Relaxed surfaces of Co5Ir13Mn2 (P3m1)

Miller indices refer to the conventional cell with roughly a = 5.4 Å, c = 10.7 Å. A slab's termination, or an adsorbate's site, needn't be the most stable one. Unless it was free, the lattice is the bulk crystal's, which may come from another functional.

A (0001) slab (Co5Ir13Mn2, net moment 10.8 μB), relaxed in RPBE with the first 8 atoms held:
20
Lattice="5.4161 0 0 -2.7081 4.6905 0 0 0 22.9069" pbc="T T F"
Ir -1.338 2.354 5.945
Ir 1.338 2.354 5.945
Ir 0 4.672 5.945
Co 0 0 6.003
Ir 1.353 0.781 8.107
Ir 4.063 0.781 8.107
Mn 0 3.127 8.089
Ir 2.708 3.129 8.107
Mn 0 0 10.245
Ir -1.334 2.357 10.304
Ir 1.334 2.357 10.304
Ir 0 4.667 10.304
Co 1.375 0.794 12.416
Co 4.042 0.794 12.416
Co 0 3.127 12.416
Co 2.708 3.103 12.416
Ir 0 1.559 14.467
Ir 2.708 1.563 14.473
Ir -1.358 3.911 14.467
Ir 1.358 3.911 14.467

A (0001) slab with N added as an adsorbate (Co15Ir39Mn6N, net moment 31.8 μB), relaxed in RPBE with the first 36 atoms held:
61
Lattice="0 9.381 0 -8.1242 4.6905 0 0 0 22.9069" pbc="T T F"
Ir -2.708 1.563 5.931
Ir 0 1.56 5.938
Ir -6.773 3.911 5.938
Ir -4.059 3.911 5.938
Ir -1.357 3.911 5.938
Ir -5.416 6.254 5.931
Ir -2.708 6.25 5.938
Ir 0 6.254 5.931
Ir -6.767 8.601 5.938
Ir -4.065 8.601 5.938
Ir -1.351 8.601 5.938
Ir -5.416 10.941 5.938
Co -1.377 0.795 7.987
Co -5.416 3.127 7.991
Co -2.708 3.1 7.987
Co 0 3.127 7.991
Co -6.747 5.486 7.987
Co -4.085 5.486 7.987
Co -1.331 5.486 7.987
Co -5.416 7.791 7.987
Co -2.708 7.817 7.991
Co 0 7.791 7.987
Co -6.793 10.176 7.987
Co -4.039 10.176 7.987
Mn 0 0 10.138
Ir -4.079 2.355 10.105
Ir -1.337 2.355 10.105
Ir -5.416 4.671 10.105
Mn -2.708 4.69 10.138
Ir 0 4.671 10.105
Ir -6.787 7.046 10.105
Ir -4.045 7.046 10.105
Ir -1.371 7.046 10.105
Mn -5.416 9.381 10.138
Ir -2.708 9.361 10.105
Ir -6.753 11.736 10.105
Ir -1.347 0.787 12.311
Mn -5.416 3.127 12.313
Ir -2.7 3.13 12.311
Mn 0 3.127 12.297
Ir -6.776 5.478 12.311
Ir -4.062 5.472 12.287
Ir -1.352 5.464 12.311
Ir -5.423 7.821 12.311
Mn -2.708 7.818 12.313
Ir 0 7.818 12.287
Ir -6.771 10.155 12.311
Ir -4.062 10.163 12.287
Co -2.763 4.723 14.402
Co 0.001 9.317 14.402
Co -5.36 9.413 14.402
Ir -1.404 2.316 14.535
Ir -5.408 4.664 14.461
Ir 0.001 4.749 14.535
Ir -6.719 7.007 14.535
Ir -4.035 7.043 14.461
Ir -1.373 7.056 14.461
Ir -2.715 9.355 14.461
Ir -6.75 11.746 14.461
Ir -4.088 11.734 14.461
N 0.001 3.127 15.619

A (0001) slab with O added as an adsorbate (Co15Ir39Mn6O, net moment 31.3 μB), relaxed in RPBE with the first 36 atoms held:
61
Lattice="0 9.381 0 -8.1242 4.6905 0 0 0 22.9069" pbc="T T F"
Ir -2.708 1.563 5.931
Ir 0 1.56 5.938
Ir -6.773 3.911 5.938
Ir -4.059 3.911 5.938
Ir -1.357 3.911 5.938
Ir -5.416 6.254 5.931
Ir -2.708 6.25 5.938
Ir 0 6.254 5.931
Ir -6.767 8.601 5.938
Ir -4.065 8.601 5.938
Ir -1.351 8.601 5.938
Ir -5.416 10.941 5.938
Co -1.377 0.795 7.987
Co -5.416 3.127 7.991
Co -2.708 3.1 7.987
Co 0 3.127 7.991
Co -6.747 5.486 7.987
Co -4.085 5.486 7.987
Co -1.331 5.486 7.987
Co -5.416 7.791 7.987
Co -2.708 7.817 7.991
Co 0 7.791 7.987
Co -6.793 10.176 7.987
Co -4.039 10.176 7.987
Mn 0 0 10.138
Ir -4.079 2.355 10.105
Ir -1.337 2.355 10.105
Ir -5.416 4.671 10.105
Mn -2.708 4.69 10.138
Ir 0 4.671 10.105
Ir -6.787 7.046 10.105
Ir -4.045 7.046 10.105
Ir -1.371 7.046 10.105
Mn -5.416 9.381 10.138
Ir -2.708 9.361 10.105
Ir -6.753 11.736 10.105
Ir -1.349 0.784 12.307
Mn -5.416 3.127 12.312
Ir -2.704 3.13 12.307
Mn 0 3.127 12.297
Ir -6.775 5.475 12.307
Ir -4.057 5.469 12.283
Ir -1.355 5.467 12.307
Ir -5.421 7.821 12.307
Mn -2.708 7.817 12.312
Ir 0 7.823 12.283
Ir -6.77 10.157 12.307
Ir -4.067 10.16 12.283
Co -2.747 4.713 14.399
Co 0 9.336 14.399
Co -5.377 9.403 14.398
Ir -1.4 2.319 14.523
Ir -4.086 2.359 14.454
Ir -5.416 4.663 14.455
Ir 0 4.743 14.523
Ir -6.724 7.01 14.523
Ir -4.038 7.049 14.454
Ir -1.377 7.05 14.455
Ir -2.708 9.353 14.454
Ir -6.747 11.741 14.454
O 0 3.127 15.763

A (0001) slab with O added as an adsorbate (Co15Ir39Mn6O, net moment 31.1 μB), relaxed in RPBE with the first 36 atoms held:
61
Lattice="0 9.381 0 -8.1242 4.6905 0 0 0 22.9069" pbc="T T F"
Ir -2.708 1.563 5.931
Ir 0 1.56 5.938
Ir -6.773 3.911 5.938
Ir -4.059 3.911 5.938
Ir -1.357 3.911 5.938
Ir -5.416 6.254 5.931
Ir -2.708 6.25 5.938
Ir 0 6.254 5.931
Ir -6.767 8.601 5.938
Ir -4.065 8.601 5.938
Ir -1.351 8.601 5.938
Ir -5.416 10.941 5.938
Co -1.377 0.795 7.987
Co -5.416 3.127 7.991
Co -2.708 3.1 7.987
Co 0 3.127 7.991
Co -6.747 5.486 7.987
Co -4.085 5.486 7.987
Co -1.331 5.486 7.987
Co -5.416 7.791 7.987
Co -2.708 7.817 7.991
Co 0 7.791 7.987
Co -6.793 10.176 7.987
Co -4.039 10.176 7.987
Mn 0 0 10.138
Ir -4.079 2.355 10.105
Ir -1.337 2.355 10.105
Ir -5.416 4.671 10.105
Mn -2.708 4.69 10.138
Ir 0 4.671 10.105
Ir -6.787 7.046 10.105
Ir -4.045 7.046 10.105
Ir -1.371 7.046 10.105
Mn -5.416 9.381 10.138
Ir -2.708 9.361 10.105
Ir -6.753 11.736 10.105
Ir -1.349 0.779 12.307
Mn -5.424 3.132 12.327
Ir -2.71 3.133 12.295
Mn -0.002 3.123 12.308
Ir -6.77 5.462 12.315
Ir -4.056 5.46 12.303
Ir -1.358 5.471 12.288
Ir -5.417 7.822 12.288
Mn -2.705 7.821 12.308
Ir -6.757 10.164 12.303
Ir -4.068 10.162 12.295
Ir -8.115 12.513 12.315
Co -2.727 4.689 14.405
Ir -1.428 7.021 14.447
Ir -6.795 7.107 14.447
Co -5.424 9.398 14.405
Co -0.019 0.011 14.493
Ir -4.044 2.335 14.461
Ir -1.339 2.364 14.459
Ir -5.367 4.713 14.541
Ir -0.002 4.688 14.451
Ir -4.061 7.038 14.451
Ir -2.717 9.359 14.459
Ir -6.765 11.672 14.541
O -6.847 3.953 15.715

A (0001) slab with O added as an adsorbate (Co15Ir39Mn6O, net moment 31.8 μB), relaxed in RPBE with the first 36 atoms held:
61
Lattice="0 9.381 0 -8.1242 4.6905 0 0 0 22.9069" pbc="T T F"
Ir -2.708 1.563 5.931
Ir 0 1.56 5.938
Ir -6.773 3.911 5.938
Ir -4.059 3.911 5.938
Ir -1.357 3.911 5.938
Ir -5.416 6.254 5.931
Ir -2.708 6.25 5.938
Ir 0 6.254 5.931
Ir -6.767 8.601 5.938
Ir -4.065 8.601 5.938
Ir -1.351 8.601 5.938
Ir -5.416 10.941 5.938
Co -1.377 0.795 7.987
Co -5.416 3.127 7.991
Co -2.708 3.1 7.987
Co 0 3.127 7.991
Co -6.747 5.486 7.987
Co -4.085 5.486 7.987
Co -1.331 5.486 7.987
Co -5.416 7.791 7.987
Co -2.708 7.817 7.991
Co 0 7.791 7.987
Co -6.793 10.176 7.987
Co -4.039 10.176 7.987
Mn 0 0 10.138
Ir -4.079 2.355 10.105
Ir -1.337 2.355 10.105
Ir -5.416 4.671 10.105
Mn -2.708 4.69 10.138
Ir 0 4.671 10.105
Ir -6.787 7.046 10.105
Ir -4.045 7.046 10.105
Ir -1.371 7.046 10.105
Mn -5.416 9.381 10.138
Ir -2.708 9.361 10.105
Ir -6.753 11.736 10.105
Mn -5.428 3.146 12.323
Ir -2.705 3.133 12.274
Ir -6.774 5.47 12.283
Ir -4.076 5.46 12.314
Ir -1.362 5.469 12.294
Mn -8.114 7.798 12.323
Ir -5.434 7.812 12.314
Mn -2.712 7.815 12.302
Ir -0.005 7.833 12.316
Ir -6.764 10.163 12.274
Ir -4.069 10.157 12.294
Ir -1.343 10.151 12.316
Ir -4.082 2.367 14.446
Ir -1.39 2.384 14.439
Co -2.715 4.698 14.409
Ir -8.115 9.353 14.446
Co -5.414 9.371 14.409
Ir -6.754 11.676 14.439
Ir -5.355 4.647 14.543
Ir -1.369 7.033 14.461
Ir -6.777 7.111 14.543
Ir -4.01 7.066 14.452
Ir -2.718 9.369 14.461
Co -0.037 9.359 14.48
O -6.851 5.426 15.679
